Relaxed structures from a DFT study of the intrinsic stacking fault on (111) in a random zinc-blende CdTe0.5Se0.5 alloy

They can include metastable forms and reference structures, such as a clean host or a free molecule. Learned potentials proposed many of the starting structures, and made any amorphous part.

The alloy (72 Cd, 36 Se and 36 Te atoms), relaxed in r2SCAN:
144
Lattice="13.4558 -7.7687 0 0 15.5375 0 -2.2426 1.2948 21.9822" pbc="T T T"
Cd 6.598 -1.228 0.368
Cd 11.393 -1.222 0.424
Cd 0.146 10.29 0.371
Cd 4.352 10.285 0.399
Cd 2.205 14.172 0.369
Cd 8.977 -5.123 0.547
Cd 0.076 2.513 0.495
Cd 4.338 2.512 0.488
Cd 2.244 6.429 0.498
Cd 9.004 2.657 0.584
Cd 6.597 6.562 0.597
Cd 11.324 6.56 0.574
Te 11.309 -1.326 3.24
Te 6.708 -1.208 3.192
Se 0.014 2.561 3.19
Se 4.471 2.669 3.167
Se 2.33 6.384 3.172
Se 11.158 6.496 3.237
Te 0.001 10.345 3.194
Te 4.471 10.308 3.245
Te 2.169 14.255 3.194
Se 8.931 2.685 3.254
Se 6.698 6.44 3.279
Te 9.006 10.3 3.35
Cd 2.22 3.832 4.001
Cd 9.036 0.143 4.059
Cd 4.412 0.181 4.068
Cd 6.684 3.893 4.089
Cd 11.141 3.952 4.061
Cd 0.214 7.689 4.111
Cd -0.141 15.587 4.109
Cd 6.731 -3.829 4.24
Cd 4.478 7.64 4.174
Cd 8.924 7.61 4.196
Cd 11.347 -3.965 4.26
Cd 2.23 11.653 4.311
Te 2.247 3.911 6.827
Se 6.724 3.993 6.791
Se 4.515 7.809 6.848
Se 11.162 -3.967 6.942
Te 4.469 0.021 6.871
Te 8.951 -0.047 6.875
Te 11.179 3.942 6.888
Te 0.112 7.733 6.918
Se 8.935 7.751 6.876
Se 6.759 11.614 6.904
Te -0.091 15.514 6.935
Se 2.292 11.602 6.973
Cd 6.74 9.044 7.63
Cd 6.73 1.49 7.711
Cd 4.564 5.286 7.71
Cd 4.541 12.857 7.699
Cd 8.968 -2.714 7.846
Cd 11.245 1.281 7.777
Cd -0.127 5.073 7.837
Cd 8.852 5.258 7.833
Cd 2.189 1.31 7.892
Cd 2.39 9.08 7.894
Cd 11.054 9.063 7.888
Cd 0.111 12.852 7.896
Se 9.037 -2.661 10.544
Te 4.466 -2.573 10.51
Te 6.731 1.344 10.52
Te 4.492 5.236 10.536
Se 8.998 5.249 10.509
Te 6.798 9.059 10.469
Se 2.131 1.267 10.553
Te 11.267 1.305 10.594
Te -0.043 5.116 10.65
Se 11.182 9.028 10.567
Se 2.232 9.103 10.572
Se -0.014 12.923 10.567
Cd 6.869 -1.358 11.371
Cd 4.317 2.537 11.372
Cd 9.006 2.753 11.42
Cd 11.23 6.465 11.353
Cd 4.453 10.299 11.402
Cd 2.125 14.284 11.397
Cd 9.061 -5.159 11.52
Cd -0.063 2.427 11.518
Cd 6.849 6.448 11.537
Cd 2.208 6.604 11.514
Cd 0.102 10.423 11.546
Cd 11.106 -1.327 11.598
Se 9.026 -5.192 14.193
Te 6.837 -1.326 14.206
Se -0.066 2.583 14.192
Te 9.049 2.619 14.235
Te 4.404 2.67 14.176
Se 2.154 6.499 14.197
Te 11.213 6.499 14.205
Se 6.746 6.55 14.199
Se -0.005 10.27 14.227
Te 4.499 10.287 14.205
Te 2.155 14.254 14.22
Se 11.269 -1.318 14.27
Cd 11.215 -3.887 15.019
Cd 2.048 3.966 15.043
Cd 6.737 4.024 15.015
Cd 4.428 7.598 15.044
Cd 4.506 0.002 15.087
Cd 8.909 7.837 15.147
Cd 2.147 11.56 15.087
Cd 6.844 11.557 15.14
Cd 9.127 -0.032 15.214
Cd 11.374 3.866 15.23
Cd -0.002 7.751 15.176
Cd -0.045 0.149 15.289
Te 11.208 -3.894 17.842
Te 6.804 3.926 17.821
Se 9.017 7.812 17.83
Se 6.805 11.605 17.81
Te 4.491 -0.015 17.9
Se 9.081 0.019 17.883
Te 2.147 3.895 17.879
Se 11.256 3.872 17.903
Se -0.055 7.776 17.883
Te 4.483 7.78 17.862
Te 2.18 11.597 17.895
Se -0.082 15.538 17.961
Cd 8.897 -2.528 18.675
Cd 6.88 1.265 18.715
Cd 9.106 5.28 18.684
Cd 6.844 9.087 18.739
Cd 4.602 12.811 18.672
Cd 11.253 1.325 18.8
Cd 4.491 5.145 18.832
Cd -0.082 13.001 18.8
Cd 2.117 1.241 18.866
Cd -0.065 5.307 18.93
Cd 2.122 8.958 18.897
Cd 11.176 9.014 18.867
Te 9.032 -2.586 21.494
Se 2.121 1.297 21.539
Te 6.769 1.325 21.539
Te 9.064 5.225 21.521
Se -2.112 9.056 21.484
Se 0.006 12.95 21.47
Te 4.425 12.922 21.492
Se 11.252 -6.477 21.55
Se -0.036 5.184 21.608
Te 4.403 5.188 21.641
Se 2.155 9.023 21.581
Te 6.721 9.06 21.565

The alloy (72 Cd, 36 Se and 36 Te atoms), relaxed in r2SCAN:
144
Lattice="13.4558 -7.7687 0 0 15.5375 0 0 -2.5896 21.9819" pbc="T T T"
Cd 0.124 2.494 0.336
Cd 4.334 10.258 0.34
Cd 2.231 6.433 0.374
Cd 8.983 -5.134 0.475
Cd 6.612 -1.22 0.506
Cd 4.35 2.514 0.499
Cd 6.59 6.58 0.46
Cd 11.357 6.556 0.486
Cd 0.095 10.29 0.512
Cd 2.198 14.183 0.515
Cd 11.359 -1.196 0.569
Cd 9.005 2.656 0.643
Se 2.23 -1.32 3.2
Se 6.724 -1.178 3.182
Se 11.195 -1.202 3.239
Te 0.081 2.516 3.174
Se 4.545 2.496 3.176
Se 13.399 2.574 3.191
Te 2.219 6.468 3.196
Te 4.396 10.371 3.176
Te 8.974 -5.093 3.273
Se 8.97 2.553 3.314
Te 11.265 6.413 3.302
Te 6.718 6.463 3.292
Cd 6.64 -3.689 4.03
Cd 4.445 -0.051 4.006
Cd 11.323 -3.738 4.062
Cd 8.956 0.004 4.108
Cd 13.378 0.067 4.103
Cd 2.414 3.795 4.081
Cd 6.714 3.758 4.13
Cd 2.079 11.69 4.082
Cd 11.202 3.731 4.189
Cd 0.116 -0.083 4.293
Cd 4.448 7.785 4.322
Cd 9.012 7.808 4.27
Te 6.706 -3.864 6.845
Te 4.486 0.021 6.83
Se 8.973 0.102 6.804
Se 6.756 3.922 6.818
Te 11.213 -3.929 6.878
Te 13.421 0.059 6.918
Te 2.346 3.849 6.894
Se 11.186 3.872 6.87
Se 9.014 7.721 6.928
Te 2.144 11.629 6.915
Se 13.403 -7.85 6.962
Se 4.528 7.718 6.98
Cd 8.978 5.144 7.63
Cd 8.973 -2.411 7.701
Cd 6.804 1.404 7.695
Cd 6.785 8.974 7.684
Cd 2.12 1.197 7.838
Cd 11.092 1.383 7.839
Cd 0.042 5.165 7.8
Cd 11.213 -6.591 7.863
Cd 4.428 -2.584 7.883
Cd 4.632 5.185 7.877
Cd 13.301 5.175 7.899
Cd 2.357 8.979 7.904
Se 4.37 -2.613 10.545
Te 8.976 -2.54 10.512
Te 6.73 1.355 10.524
Se 11.243 1.369 10.514
Te 9.034 5.171 10.469
Te 6.711 9.083 10.499
Se 11.274 -6.542 10.557
Se 13.423 5.144 10.574
Te 0.059 5.191 10.612
Se 4.474 5.216 10.56
Se 2.233 9.045 10.573
Te 2.196 1.234 10.65
Cd 9.105 -5.237 11.379
Cd 6.561 -1.346 11.355
Cd 11.248 -1.128 11.42
Cd 6.689 6.419 11.401
Cd 0.02 10.35 11.361
Cd 4.377 10.406 11.392
Cd 2.179 -1.454 11.521
Cd 9.087 2.559 11.535
Cd 4.448 2.72 11.514
Cd 2.355 6.545 11.546
Cd 11.296 6.492 11.52
Cd 13.346 -5.212 11.605
Te 9.076 -5.203 14.212
Se 2.173 -1.305 14.196
Te 11.303 -1.262 14.237
Te 6.655 -1.213 14.16
Se 4.389 2.608 14.196
Se 8.992 2.654 14.195
Se 2.25 6.392 14.228
Te 6.737 6.404 14.207
Se 11.259 6.456 14.194
Te 0.014 10.382 14.211
Te 4.415 10.376 14.213
Se 0.047 2.561 14.275
Cd 13.448 -7.779 15.023
Cd 4.296 0.07 15.033
Cd 8.986 0.129 15.02
Cd 6.671 3.705 15.023
Cd 6.753 -3.867 15.104
Cd 11.155 3.942 15.135
Cd 4.393 7.692 15.101
Cd 9.081 7.679 15.141
Cd 11.368 -3.91 15.22
Cd 2.229 3.871 15.165
Cd 0.174 7.75 15.239
Cd 2.218 11.796 15.291
Te 13.432 -7.78 17.845
Te 9.05 0.022 17.826
Te 6.732 3.88 17.837
Se 11.268 3.908 17.815
Se 9.043 7.748 17.813
Te 6.729 -3.881 17.918
Se 11.313 -3.849 17.889
Te 4.404 -0.028 17.87
Se 2.151 3.909 17.868
Se 0.054 7.758 17.914
Te 4.409 7.753 17.91
Se 2.193 11.634 17.964
Cd 11.136 -6.385 18.696
Cd 11.349 1.376 18.686
Cd 9.097 5.214 18.679
Cd 6.841 8.95 18.695
Cd 9.116 -2.627 18.766
Cd 6.735 1.244 18.822
Cd 4.362 5.084 18.799
Cd 13.445 5.103 18.815
Cd 0.008 5.225 18.841
Cd 4.359 -2.662 18.943
Cd 2.199 1.421 18.853
Cd 2.135 9.121 18.886
Te 11.293 -6.416 21.515
Se 2.258 1.299 21.523
Te 11.295 1.31 21.524
Se 4.388 5.143 21.473
Se 0.07 5.198 21.53
Te 8.991 5.177 21.497
Te 6.65 9.07 21.517
Se 0.087 12.908 21.494
Se 4.365 -2.618 21.625
Te 8.996 -2.565 21.597
Te 6.663 1.285 21.63
Se 2.192 9.076 21.564

The alloy (72 Cd, 36 Se and 36 Te atoms), relaxed in r2SCAN:
144
Lattice="13.4558 -7.7687 0 0 15.5375 0 2.2426 1.2948 21.9808" pbc="T T T"
Cd 4.368 10.279 0.334
Cd 6.583 -1.239 0.385
Cd 11.381 -1.207 0.411
Cd 0.107 2.51 0.383
Cd 2.236 6.408 0.38
Cd 4.299 2.508 0.533
Cd 6.619 6.566 0.52
Cd 0.113 10.292 0.512
Cd 2.196 14.188 0.5
Cd 8.98 -5.107 0.565
Cd 9.021 2.656 0.559
Cd 11.344 6.557 0.636
Te 13.506 -5.274 3.229
Te 6.643 -1.238 3.213
Te 11.244 -1.209 3.222
Se 4.447 2.566 3.215
Se 13.428 2.645 3.194
Se 8.999 2.711 3.225
Te 2.305 6.413 3.202
Se 6.799 6.422 3.192
Te 4.447 10.352 3.171
Se 2.157 14.23 3.181
Se 11.228 6.434 3.304
Te 8.985 10.339 3.37
Cd 8.927 0.192 4.043
Cd 6.685 3.849 3.959
Cd 4.292 0.038 4.089
Cd 13.55 0.146 4.11
Cd 11.234 3.889 4.12
Cd 4.649 7.696 4.091
Cd 2.141 11.707 4.063
Cd 8.982 7.627 4.168
Cd 13.439 7.621 4.218
Cd 11.303 -3.836 4.253
Cd 2.32 3.792 4.277
Cd 6.675 11.68 4.287
Te 6.729 3.906 6.798
Se 11.226 3.991 6.812
Se 9.006 7.799 6.847
Se 11.271 -3.926 6.915
Te 4.381 -0.027 6.921
Te 8.965 0.015 6.854
Te 13.452 -0.04 6.913
Te 4.584 7.734 6.901
Se 13.428 7.761 6.887
Te 2.201 11.714 6.888
Se 2.181 3.803 6.951
Se 6.765 11.603 6.957
Cd 11.224 9.041 7.638
Cd 9.028 -2.692 7.673
Cd 11.214 1.484 7.721
Cd 9.042 5.274 7.7
Cd 4.364 5.071 7.821
Cd 2.287 9.064 7.804
Cd 13.458 -2.708 7.879
Cd 2.091 1.299 7.904
Cd 6.674 1.302 7.861
Cd 13.344 5.267 7.851
Cd 6.872 9.076 7.869
Cd 4.594 12.854 7.893
Te 8.95 -2.578 10.49
Se 6.614 1.267 10.528
Te 11.216 1.341 10.528
Te 8.972 5.233 10.527
Se 13.484 5.251 10.524
Te 11.275 9.057 10.476
Se 13.518 -2.661 10.568
Se 2.212 1.26 10.577
Te 4.442 5.115 10.638
Te 2.297 9.078 10.616
Se 6.712 9.101 10.554
Se 4.469 12.925 10.563
Cd 11.342 -1.361 11.38
Cd 6.614 -1.251 11.379
Cd 8.797 2.533 11.361
Cd 13.487 2.755 11.433
Cd 8.925 10.299 11.403
Cd 2.263 14.234 11.362
Cd 13.541 -5.166 11.524
Cd 4.428 2.428 11.515
Cd 11.326 6.444 11.538
Cd 6.691 6.605 11.508
Cd 4.595 10.428 11.545
Cd 2.14 6.439 11.603
Se 13.509 -5.2 14.195
Te 6.645 -1.277 14.204
Te 11.318 -1.325 14.213
Se 4.424 2.58 14.19
Te 13.54 2.623 14.249
Te 8.902 2.673 14.164
Se 6.641 6.5 14.192
Se 11.232 6.548 14.2
Se 4.487 10.278 14.226
Te 8.972 10.289 14.208
Te 2.249 14.271 14.211
Se 2.299 6.443 14.274
Cd 2.243 3.871 15.018
Cd 6.543 3.962 15.023
Cd 11.227 4.027 15.03
Cd 8.916 7.597 15.045
Cd 11.325 -3.985 15.131
Cd 8.988 0.012 15.088
Cd 6.627 11.578 15.1
Cd 13.615 -0.033 15.212
Cd 4.481 7.757 15.165
Cd 13.394 7.831 15.15
Cd 2.413 11.64 15.235
Cd 4.452 0.146 15.294
Se 11.289 -3.935 17.8
Te 2.221 3.855 17.839
Te 11.289 3.931 17.837
Se 13.505 7.802 17.833
Te 8.957 -0.006 17.9
Se 13.563 0.026 17.881
Te 6.647 3.87 17.858
Se 4.415 7.792 17.868
Te 8.984 7.771 17.864
Te 6.645 11.623 17.909
Se 2.294 11.653 17.909
Se 4.409 -0.015 17.969
Cd 9.091 -2.721 18.65
Cd 13.374 -2.52 18.666
Cd 11.353 1.262 18.708
Cd 13.599 5.275 18.702
Cd 11.345 9.091 18.745
Cd 8.964 5.136 18.848
Cd 4.431 5.3 18.843
Cd 6.615 8.964 18.846
Cd 2.269 9.116 18.806
Cd 2.214 1.22 18.871
Cd 6.584 1.233 18.905
Cd 4.383 13.007 18.885
Te 8.926 -2.612 21.468
Te 13.518 -2.572 21.483
Te 11.228 1.32 21.531
Se 4.473 5.172 21.512
Te 13.568 5.233 21.544
Se 6.652 9.019 21.523
Se 2.357 9.098 21.491
Se 2.293 1.258 21.555
Se 6.581 1.286 21.583
Te 11.25 9.073 21.574
Se 4.455 12.961 21.562
Te 8.869 5.16 21.659

The alloy (72 Cd, 36 Se and 36 Te atoms), relaxed in r2SCAN:
144
Lattice="13.4558 -7.7687 0 0 15.5375 0 0 -2.5896 21.9794" pbc="T T T"
Cd 4.357 -2.533 0.295
Cd 0.093 5.293 0.328
Cd 2.229 9.13 0.325
Cd 11.368 -6.559 0.397
Cd 6.571 8.923 0.425
Cd 8.96 -2.641 0.485
Cd 2.226 1.356 0.46
Cd 6.614 1.21 0.566
Cd 11.349 1.259 0.555
Cd 9.008 5.129 0.644
Cd 4.34 5.255 0.562
Cd 0.131 13.046 0.596
Te 4.406 -2.512 3.119
Te 0.044 5.215 3.149
Te 11.294 -6.592 3.218
Se 2.253 1.29 3.157
Se 6.724 1.37 3.246
Se 11.18 1.39 3.234
Se 4.5 5.138 3.235
Te 2.218 9.063 3.162
Te 8.958 -2.502 3.286
Se 8.996 5.088 3.318
Se 13.443 5.217 3.268
Te 6.693 8.92 3.255
Cd 2.331 3.811 4.037
Cd 6.645 -3.912 4.079
Cd 11.244 -3.93 4.109
Cd 4.499 0.144 4.051
Cd 13.318 0.088 4.13
Cd 6.716 3.908 4.101
Cd 11.264 3.911 4.147
Cd 2.146 11.701 4.148
Cd 0.17 -0.05 4.228
Cd 8.959 0.199 4.159
Cd 9.016 7.607 4.201
Cd 4.39 7.606 4.262
Se 8.977 0.17 6.847
Se 11.209 3.92 6.84
Se 6.753 3.969 6.801
Se 13.414 -7.846 6.911
Te 11.18 -3.958 6.921
Te 6.713 -3.901 6.889
Te 4.501 0.052 6.873
Te 13.407 0.053 6.943
Te 2.315 3.843 6.861
Se 4.512 7.677 6.932
Se 9.019 7.698 6.873
Te 2.174 11.617 6.967
Cd 8.989 5.149 7.637
Cd 8.959 -2.373 7.68
Cd 6.801 1.467 7.72
Cd 6.778 8.916 7.658
Cd 2.106 1.203 7.836
Cd 11.112 1.441 7.847
Cd 0.019 5.149 7.801
Cd 11.21 -6.631 7.854
Cd 4.452 -2.571 7.897
Cd 4.602 5.168 7.87
Cd 13.325 5.198 7.888
Cd 2.366 8.946 7.901
Se 11.271 -6.562 10.548
Te 8.971 -2.537 10.498
Te 6.736 1.369 10.547
Se 11.248 1.384 10.522
Se 4.46 5.206 10.549
Te 9.039 5.163 10.473
Te 6.706 9.053 10.475
Se 4.387 -2.611 10.56
Te 2.188 1.236 10.646
Se 13.434 5.15 10.564
Te 0.047 5.186 10.613
Se 2.24 9.035 10.57
Cd 9.096 -5.245 11.344
Cd 6.573 -1.335 11.375
Cd 11.238 -1.122 11.411
Cd 6.681 6.397 11.393
Cd 0.033 10.356 11.352
Cd 4.388 10.398 11.381
Cd 2.189 -1.452 11.516
Cd 4.44 2.717 11.517
Cd 2.346 6.537 11.545
Cd 11.303 6.481 11.526
Cd 13.333 -5.22 11.601
Cd 9.095 2.562 11.564
Te 9.071 -5.215 14.182
Se 2.184 -1.295 14.19
Te 11.288 -1.257 14.231
Te 6.664 -1.209 14.182
Se 4.387 2.616 14.197
Se 8.996 2.662 14.223
Se 2.24 6.39 14.224
Te 6.727 6.397 14.197
Se 11.271 6.453 14.198
Te 0.019 10.393 14.201
Te 4.416 10.368 14.204
Se 0.042 2.559 14.271
Cd 0.003 -0.01 15.027
Cd 4.302 0.082 15.036
Cd 6.667 3.707 15.038
Cd 6.756 -3.877 15.092
Cd 8.989 0.14 15.059
Cd 4.386 7.684 15.1
Cd 9.078 7.667 15.117
Cd 11.355 -3.913 15.195
Cd 2.223 3.869 15.163
Cd 11.168 3.944 15.154
Cd 0.162 7.758 15.216
Cd 2.225 11.805 15.278
Te -0.001 -0.013 17.849
Se 11.294 3.911 17.836
Se 9.04 7.7 17.787
Te 6.732 -3.915 17.906
Se 11.3 -3.869 17.864
Te 4.409 0.012 17.871
Te 9.056 0.035 17.867
Se 2.145 3.907 17.866
Te 6.717 3.883 17.853
Te 4.398 7.73 17.909
Se 0.043 7.772 17.889
Se 2.208 11.658 17.949
Cd 11.124 -6.418 18.643
Cd 9.108 -2.64 18.737
Cd 11.364 1.39 18.725
Cd 9.1 5.172 18.694
Cd 6.846 8.906 18.667
Cd 13.446 -2.534 18.782
Cd 4.342 5.071 18.837
Cd 2.132 9.14 18.833
Cd 0.013 12.883 18.847
Cd 4.387 -2.628 18.89
Cd 6.737 1.261 18.86
Cd 2.198 1.437 18.888
Te 11.265 -6.482 21.454
Se 4.356 5.129 21.513
Te 8.987 5.139 21.512
Se 0.043 5.233 21.46
Te 6.667 8.998 21.484
Se 2.18 9.099 21.502
Se 0.118 12.925 21.529
Te 8.995 -2.568 21.564
Se 4.403 -2.549 21.562
Se 2.246 1.319 21.56
Te 11.331 1.328 21.569
Te 6.654 1.3 21.668

The alloy (72 Cd, 36 Se and 36 Te atoms), relaxed in r2SCAN:
144
Lattice="13.4558 -7.7687 0 0 15.5375 0 2.2426 1.2948 21.9804" pbc="T T T"
Cd 2.219 9.135 0.293
Cd 4.376 12.995 0.346
Cd 0.092 5.275 0.361
Cd 6.577 8.941 0.39
Cd 8.955 -2.689 0.533
Cd 6.597 1.195 0.485
Cd 11.356 1.263 0.531
Cd 2.228 1.369 0.498
Cd 11.366 8.992 0.459
Cd 9.017 5.138 0.603
Cd 4.312 5.232 0.553
Cd 0.135 13.052 0.579
Te 2.186 9.084 3.12
Te 13.509 -2.591 3.191
Se 2.283 1.322 3.2
Se 6.691 1.346 3.155
Se 11.187 1.409 3.206
Se 4.445 5.089 3.223
Se 13.449 5.235 3.249
Te 6.708 8.961 3.217
Te 4.47 13.011 3.178
Te 8.952 -2.568 3.336
Se 8.995 5.109 3.275
Te 11.291 8.969 3.285
Cd 8.935 0.192 4.008
Cd 6.718 3.882 3.977
Cd 4.511 0.141 4.096
Cd 13.31 0.069 4.095
Cd 11.258 3.94 4.119
Cd 4.397 7.607 4.09
Cd 2.155 11.721 4.116
Cd 11.26 -3.912 4.243
Cd 2.308 3.806 4.217
Cd 8.981 7.612 4.201
Cd 13.659 7.73 4.212
Cd 6.657 11.589 4.274
Te 8.965 0.039 6.831
Te 6.734 3.925 6.819
Se 11.238 4.026 6.816
Se 11.259 -3.941 6.909
Te 13.394 -0.056 6.904
Te 4.438 -0.01 6.926
Se 2.169 3.799 6.904
Te 4.521 7.722 6.9
Se 9.008 7.82 6.872
Se 13.483 7.787 6.885
Se 6.767 11.58 6.944
Te 2.212 11.704 6.934
Cd 9.021 -2.678 7.636
Cd 11.253 9.034 7.638
Cd 11.196 1.518 7.727
Cd 9.048 5.292 7.712
Cd 4.339 5.061 7.812
Cd 13.363 5.295 7.848
Cd 2.228 9.041 7.815
Cd 13.448 -2.725 7.864
Cd 2.14 1.314 7.904
Cd 6.705 1.329 7.901
Cd 6.834 9.056 7.852
Cd 4.616 12.859 7.885
Te 8.949 -2.578 10.459
Te 11.212 1.349 10.532
Te 8.979 5.24 10.541
Se 13.488 5.261 10.524
Se 6.701 9.095 10.537
Te 11.286 9.05 10.477
Se 13.519 -2.669 10.554
Se 2.231 1.265 10.576
Se 6.633 1.274 10.56
Te 4.435 5.113 10.628
Te 2.28 9.073 10.624
Se 4.482 12.929 10.557
Cd 11.34 -1.365 11.356
Cd 6.628 -1.254 11.385
Cd 8.809 2.547 11.394
Cd 13.479 2.767 11.438
Cd 8.922 10.297 11.368
Cd 2.273 14.236 11.352
Cd 13.551 -5.169 11.522
Cd 4.439 2.436 11.525
Cd 6.684 6.602 11.499
Cd 4.589 10.427 11.53
Cd 2.135 6.432 11.602
Cd 11.333 6.445 11.56
Se 13.513 -5.202 14.195
Te 6.654 -1.285 14.208
Te 11.31 -1.333 14.191
Se 4.426 2.59 14.196
Te 8.903 2.677 14.196
Se 6.631 6.5 14.183
Se 11.237 6.541 14.221
Se 4.483 10.274 14.213
Te 8.969 10.286 14.178
Te 2.258 14.27 14.201
Te 13.531 2.625 14.253
Se 2.289 6.44 14.272
Cd 2.241 3.872 15.029
Cd 6.541 3.971 15.042
Cd 8.908 7.597 15.024
Cd 11.319 -3.991 15.115
Cd 8.995 0.007 15.096
Cd 11.228 4.023 15.073
Cd 13.409 7.828 15.15
Cd 6.628 11.564 15.095
Cd 13.599 -0.037 15.198
Cd 4.471 7.755 15.155
Cd 2.413 11.637 15.224
Cd 4.46 0.15 15.277
Se 11.283 -3.948 17.785
Te 8.966 7.779 17.841
Se 13.542 7.8 17.833
Se 4.434 0.008 17.949
Te 8.97 -0.016 17.909
Se 13.542 0.011 17.867
Te 2.234 3.871 17.851
Te 6.65 3.897 17.876
Te 11.299 3.913 17.881
Se 4.395 7.794 17.859
Te 6.643 11.612 17.904
Se 2.299 11.652 17.897
Cd 9.087 -2.735 18.647
Cd 13.364 -2.534 18.657
Cd 13.614 5.275 18.705
Cd 11.351 9.062 18.692
Cd 11.355 1.235 18.758
Cd 8.979 5.159 18.849
Cd 6.591 8.953 18.843
Cd 2.235 9.108 18.781
Cd 4.387 13.031 18.837
Cd 2.25 1.238 18.873
Cd 6.612 1.252 18.89
Cd 4.434 5.322 18.875
Te 13.508 -2.602 21.471
Se 4.471 5.193 21.547
Te 13.583 5.214 21.547
Se 6.601 9.005 21.519
Te 11.244 9.041 21.508
Se 2.285 9.093 21.459
Te 8.909 12.894 21.464
Se 4.44 12.997 21.507
Se 2.356 1.292 21.557
Se 6.614 1.316 21.562
Te 11.245 1.277 21.585
Te 8.892 5.192 21.656

The alloy (72 Cd, 36 Se and 36 Te atoms), relaxed in r2SCAN:
144
Lattice="13.4558 -7.7687 0 0 15.5375 0 -2.2426 1.2948 21.9824" pbc="T T T"
Cd 2.232 9.139 0.329
Cd 11.355 -6.544 0.427
Cd 2.229 1.368 0.41
Cd 0.075 5.278 0.358
Cd 4.367 12.989 0.38
Cd 8.965 -2.689 0.495
Cd 6.609 1.215 0.529
Cd 11.356 1.249 0.497
Cd 6.574 8.937 0.453
Cd 8.996 5.137 0.594
Cd 4.338 5.256 0.582
Cd 0.155 13.034 0.565
Se 2.275 1.318 3.097
Te 4.434 -2.543 3.216
Se 6.722 1.391 3.206
Se 11.187 1.379 3.167
Te -0.002 5.176 3.184
Te 2.204 9.091 3.164
Se 0.029 12.97 3.232
Te 8.97 -2.566 3.295
Se 4.494 5.147 3.255
Se 8.985 5.108 3.264
Te 6.71 8.943 3.284
Te 11.275 8.979 3.252
Cd 4.498 0.166 4.015
Cd 8.957 0.167 4.024
Cd 2.319 3.812 4.049
Cd 11.26 3.919 4.022
Cd 0.197 -0.04 4.107
Cd 6.734 3.921 4.099
Cd -0.144 7.842 4.086
Cd 4.386 7.638 4.23
Cd 9.018 7.591 4.228
Cd 6.689 11.616 4.233
Cd 11.223 -3.936 4.296
Cd 2.141 11.697 4.251
Te 4.486 0.025 6.832
Se 6.737 4.021 6.801
Te 8.94 -0.027 6.853
Te 2.261 3.899 6.872
Te 11.209 3.944 6.862
Te 0.035 7.755 6.894
Se 4.491 7.816 6.893
Se 8.957 7.769 6.899
Se 2.277 11.596 6.922
Se 6.75 11.595 6.902
Te -0.009 15.497 6.936
Se 11.13 -3.962 6.966
Cd 6.739 9.035 7.648
Cd 6.727 1.508 7.701
Cd 4.569 5.289 7.738
Cd 4.524 12.854 7.654
Cd 8.936 -2.692 7.843
Cd 11.203 1.306 7.824
Cd -0.138 5.085 7.799
Cd 8.886 5.262 7.819
Cd 2.239 1.301 7.943
Cd 11.111 9.049 7.86
Cd 2.336 9.082 7.864
Cd 0.13 12.842 7.911
Se 9.023 -2.659 10.539
Te 6.728 1.345 10.511
Se 9.008 5.251 10.501
Se 11.202 9.027 10.546
Se 2.212 9.101 10.548
Te 6.797 9.054 10.483
Te 4.457 12.958 10.472
Se 2.151 1.267 10.592
Te 11.246 1.313 10.627
Te -0.049 5.123 10.621
Te 4.498 5.24 10.562
Se -0.011 12.92 10.575
Cd 6.85 -1.36 11.36
Cd 4.336 2.544 11.403
Cd 8.984 2.766 11.438
Cd 11.235 6.47 11.35
Cd 4.435 10.296 11.38
Cd 2.134 14.274 11.402
Cd 9.075 -5.164 11.5
Cd -0.057 2.44 11.51
Cd 2.197 6.605 11.506
Cd 0.099 10.422 11.549
Cd 11.099 -1.336 11.589
Cd 6.863 6.443 11.551
Se 9.032 -5.198 14.179
Te 6.83 -1.332 14.194
Se -0.06 2.588 14.184
Te 4.422 2.672 14.205
Se 2.147 6.496 14.189
Se 6.756 6.542 14.215
Te 11.228 6.505 14.199
Se -0.003 10.273 14.228
Te 4.485 10.282 14.187
Te 2.169 14.246 14.222
Se 11.261 -1.326 14.262
Te 9.044 2.629 14.251
Cd 11.216 -3.894 15.021
Cd 2.054 3.964 15.041
Cd 4.426 7.592 15.025
Cd 4.512 0 15.101
Cd 6.744 4.028 15.075
Cd 8.923 7.835 15.144
Cd 6.839 11.544 15.11
Cd 2.146 11.558 15.106
Cd 9.12 -0.032 15.196
Cd 11.38 3.874 15.226
Cd -0.014 7.75 15.159
Cd -0.025 0.154 15.279
Te 11.213 -3.895 17.843
Te 4.472 7.772 17.843
Se 9.044 7.803 17.828
Se 6.791 11.588 17.782
Te 4.487 -0.032 17.913
Se 9.06 0.019 17.865
Te 2.152 3.885 17.877
Te 6.811 3.916 17.881
Se 11.261 3.889 17.898
Se -0.088 7.797 17.862
Te 2.157 11.607 17.914
Se -0.049 15.548 17.951
Cd 8.88 -2.533 18.627
Cd 6.865 1.237 18.749
Cd 9.122 5.282 18.714
Cd 6.852 9.063 18.693
Cd 4.598 12.791 18.672
Cd 11.212 1.345 18.784
Cd 4.481 5.148 18.84
Cd -0.1 13.03 18.83
Cd 2.138 1.24 18.9
Cd -0.05 5.33 18.888
Cd 2.105 8.952 18.859
Cd 11.211 9.005 18.856
Te 9.026 -2.605 21.437
Se -2.142 1.278 21.537
Se 2.122 9.017 21.536
Te 6.74 9.043 21.51
Se -2.18 9.099 21.462
Te 4.414 12.883 21.491
Se -0.034 12.985 21.5
Se 2.157 1.306 21.573
Te 6.747 1.281 21.576
Se -0.002 5.222 21.56
Te 4.397 5.188 21.647
Te 9.091 5.218 21.555
